Relaxed crystal structures

HgFe(SCN)4 (I-4), relaxed in r2SCAN:
{"group": "I-4", "cell": {"a": 11.138, "c": 4.588}, "sites": [["Hg", "2a", 0, 0, 0], ["Fe", "2c", 0, 0.5, 0.25], ["C", "8g", 0.0775, 0.2766, 0.8848], ["N", "8g", 0.0487, 0.3629, 0.0116], ["S", "8g", 0.1211, 0.158, 0.7041]]}

FeS (Pnma), relaxed in r2SCAN:
{"group": "Pnma", "cell": {"a": 5.871, "b": 3.4, "c": 5.89}, "sites": [["Fe", "4c", 0.0093, 0.25, 0.1896], ["S", "4c", 0.2212, 0.25, 0.5869]]}

HgFe2S4 (P-42m), relaxed in r2SCAN:
{"group": "P-42m", "cell": {"a": 5.252, "c": 5.682}, "sites": [["Hg", "1a", 0, 0, 0], ["Fe", "2f", 0.5, 0, 0.5], ["S", "4n", 0.2686, 0.2686, 0.2769]]}

HgFeS2 (I-42d), relaxed in r2SCAN:
{"group": "I-42d", "cell": {"a": 5.631, "c": 11.261}, "sites": [["Hg", "4a", 0, 0, 0], ["Fe", "4b", 0, 0, 0.5], ["S", "8d", 0.2926, 0.25, 0.125]]}

Fe2S3 (R-3c), relaxed in r2SCAN:
{"group": "R-3c", "cell": {"a": 5.965, "c": 16.511}, "sites": [["Fe", "12c", 0, 0, 0.3512], ["S", "18e", 0.3134, 0, 0.25]]}

HgFe2S4 (I-42m), relaxed in r2SCAN:
{"group": "I-42m", "cell": {"a": 5.254, "c": 11.213}, "sites": [["Hg", "2a", 0, 0, 0], ["Fe", "4d", 0, 0.5, 0.25], ["S", "8i", 0.2727, 0.2727, 0.1373]]}

Fe2S3 (Imm2), relaxed in r2SCAN:
{"group": "Imm2", "cell": {"a": 10.856, "b": 3.687, "c": 5.313}, "sites": [["Fe", "4c", 0.3368, 0, 0], ["S", "2b", 0, 0.5, 0.7293], ["S", "4c", 0.3306, 0.5, 0.7433]]}

FeS (P42/mnm), relaxed in r2SCAN:
{"group": "P4_2/mnm", "cell": {"a": 6.312, "c": 3.783}, "sites": [["Fe", "4f", 0.1403, 0.1403, 0], ["S", "4g", 0.2141, 0.7859, 0]]}

FeS (Pnma), relaxed in r2SCAN:
{"group": "Pnma", "cell": {"a": 6.391, "b": 3.693, "c": 6.52}, "sites": [["Fe", "4c", 0.6254, 0.25, 0.578], ["S", "4c", 0.2608, 0.25, 0.6018]]}

FeS (P321), relaxed in r2SCAN:
{"group": "P321", "cell": {"a": 5.923, "c": 5.923}, "sites": [["Fe", "6g", 0.3951, 0.0665, 0.2464], ["S", "1a", 0, 0, 0], ["S", "2d", "1/3", "2/3", 0.0431], ["S", "3f", 0.6678, 0, 0.5]]}

FeS (P63mc), relaxed in r2SCAN:
{"group": "P6_3mc", "cell": {"a": 6.845, "c": 5.849}, "sites": [["Fe", "2a", 0, 0, 0], ["Fe", "6c", 0.4687, 0.5313, -0.0065], ["S", "2b", "1/3", "2/3", 0.702], ["S", "6c", 0.1664, 0.8336, 0.2585]]}
